Relaxed structures from a DFT study of the gas-phase reaction WF6 + Si(OSiH3)3 → WF5 + SiF(OSiH3)3; second reactant: a molecular model of an E′ centre, surface modeled: silica

They can include metastable forms and fragments. Learned potentials proposed many of the starting structures.

The products' complex (6 F, 9 H, 3 O, 4 Si and 1 W atoms, doublet), relaxed in ωB97X-D3(BJ):
23
pbc="F F F"
W 1.089 1.374 1.079
F -0.435 2.407 0.976
F 0.997 1.146 -0.827
F 2.301 2.771 0.915
F 1.073 1.487 2.974
F 2.323 0.016 1.2
F -1.396 -2.444 0.487
Si -1.242 -0.312 2.725
H -2.48 -1.047 2.4
H -1.539 1.072 3.123
H -0.406 -1.039 3.697
O -0.35 -0.233 1.253
Si -0.606 -1.205 -0.102
O 0.791 -1.71 -0.658
Si 1.93 -1.556 -1.852
H 3.079 -0.777 -1.349
H 1.316 -0.906 -3.032
H 2.359 -2.931 -2.201
O -1.546 -0.433 -1.126
Si -1.752 0.822 -2.19
H -0.704 0.771 -3.233
H -1.716 2.103 -1.454
H -3.087 0.623 -2.803

The products' complex (6 F, 9 H, 3 O, 4 Si and 1 W atoms, doublet), relaxed in ωB97X-V:
23
pbc="F F F"
W 1.114 1.423 1.102
F -0.422 2.435 1.01
F 1.024 1.201 -0.803
F 2.318 2.823 0.952
F 1.106 1.522 2.997
F 2.333 0.052 1.208
F -1.399 -2.426 0.467
Si -1.249 -0.343 2.728
H -2.508 -1.032 2.377
H -1.507 1.032 3.187
H -0.429 -1.129 3.67
O -0.348 -0.218 1.255
Si -0.608 -1.184 -0.113
O 0.787 -1.686 -0.683
Si 1.96 -1.6 -1.854
H 3.123 -0.851 -1.334
H 1.398 -0.945 -3.06
H 2.346 -2.996 -2.171
O -1.547 -0.4 -1.132
Si -1.803 0.828 -2.218
H -0.764 0.783 -3.272
H -1.784 2.124 -1.503
H -3.141 0.587 -2.81

The reactants' complex (6 F, 9 H, 3 O, 4 Si and 1 W atoms, doublet), relaxed in ωB97X-D3(BJ):
23
pbc="F F F"
W -0.218 1.665 -1.805
F 0.334 3.299 -1.178
F -1.858 2.388 -2.196
F -0.824 1.232 -0.122
F -0.788 0.045 -2.438
F 0.379 2.11 -3.481
F 1.429 0.961 -1.406
Si 1.745 -2.272 -1.274
H 3.086 -1.768 -0.889
H 1.384 -1.771 -2.621
H 1.759 -3.756 -1.283
O 0.603 -1.738 -0.21
Si 0.425 -1.449 1.392
O -1.156 -1.222 1.702
Si -2.66 -1.148 1.039
H -3.307 0.114 1.471
H -2.577 -1.187 -0.443
H -3.456 -2.304 1.519
O 1.258 -0.104 1.782
Si 1.131 1.39 2.461
H 1.468 2.409 1.436
H -0.249 1.62 2.957
H 2.092 1.487 3.586
